Relaxed surfaces of Hf3O3N2 (Cmcm)

Miller indices refer to the conventional cell with roughly a = 4.0 Å, b = 10.5 Å, c = 10.5 Å. A slab's termination, or an adsorbate's site, needn't be the most stable one. Unless it was free, the lattice is the bulk crystal's, which may come from another functional.

A (100) slab (36 Hf, 24 N and 36 O atoms), relaxed in r2SCAN:
96
Lattice="10.5088 0 0 0 10.536 0 0 0 25.0793" pbc="T T F"
O 0.414 1.212 7.391
O 0.414 4.056 7.391
O 10.094 6.48 7.391
O 10.094 9.324 7.391
N 3.046 0.842 7.517
O 8.133 2.634 7.517
N 3.046 4.426 7.517
N 7.462 6.11 7.517
O 2.376 7.902 7.517
N 7.462 9.694 7.517
Hf 8.945 0.614 7.604
Hf 1.978 2.634 7.634
Hf 8.945 4.654 7.604
Hf 1.564 5.882 7.604
Hf 8.531 7.902 7.634
Hf 1.564 9.922 7.604
Hf 7.301 2.634 9.444
Hf 3.208 7.902 9.444
Hf 3.753 0.629 9.451
N 8.463 0.806 9.525
O 5.745 1.222 9.467
O 5.745 4.046 9.467
N 8.463 4.462 9.525
Hf 3.753 4.639 9.451
Hf 6.756 5.897 9.451
N 2.046 6.074 9.525
O 4.764 6.49 9.467
O 4.764 9.314 9.467
N 2.046 9.73 9.525
Hf 6.756 9.907 9.451
O 2.59 2.634 9.555
O 7.919 7.902 9.555
N 3.163 0.836 11.522
O 7.908 2.634 11.491
N 3.163 4.432 11.522
N 7.346 6.104 11.522
O 2.601 7.902 11.491
N 7.346 9.7 11.522
Hf 9 0.589 11.559
O 0.456 1.224 11.562
Hf 2.015 2.634 11.586
O 0.456 4.044 11.562
Hf 9 4.679 11.559
Hf 1.509 5.857 11.559
O 10.053 6.492 11.562
Hf 8.494 7.902 11.586
O 10.053 9.312 11.562
Hf 1.509 9.947 11.559
Hf 3.746 0.589 13.521
O 5.71 1.224 13.517
Hf 7.269 2.634 13.493
O 5.71 4.044 13.517
Hf 3.746 4.679 13.521
Hf 6.763 5.857 13.521
O 4.799 6.492 13.517
Hf 3.239 7.902 13.493
O 4.799 9.312 13.517
Hf 6.763 9.947 13.521
N 8.418 0.836 13.557
O 2.653 2.634 13.588
N 8.418 4.432 13.557
N 2.091 6.104 13.557
O 7.856 7.902 13.588
N 2.091 9.7 13.557
O 7.844 2.634 15.524
O 2.665 7.902 15.524
Hf 9.007 0.629 15.628
N 3.208 0.806 15.555
O 0.49 1.222 15.612
Hf 2.047 2.634 15.636
O 0.49 4.046 15.612
N 3.208 4.462 15.555
Hf 9.007 4.639 15.628
Hf 1.502 5.897 15.628
N 7.301 6.074 15.555
O 10.019 6.49 15.612
Hf 8.462 7.902 15.636
O 10.019 9.314 15.612
N 7.301 9.73 15.555
Hf 1.502 9.907 15.628
Hf 7.232 2.634 17.446
Hf 3.277 7.902 17.446
Hf 3.691 0.614 17.475
Hf 3.691 4.654 17.475
Hf 6.818 5.882 17.475
Hf 6.818 9.922 17.475
N 8.301 0.842 17.562
O 2.878 2.634 17.562
N 8.301 4.426 17.562
N 2.208 6.11 17.562
O 7.63 7.902 17.562
N 2.208 9.694 17.562
O 5.669 1.212 17.688
O 5.669 4.056 17.688
O 4.84 6.48 17.688
O 4.84 9.324 17.688
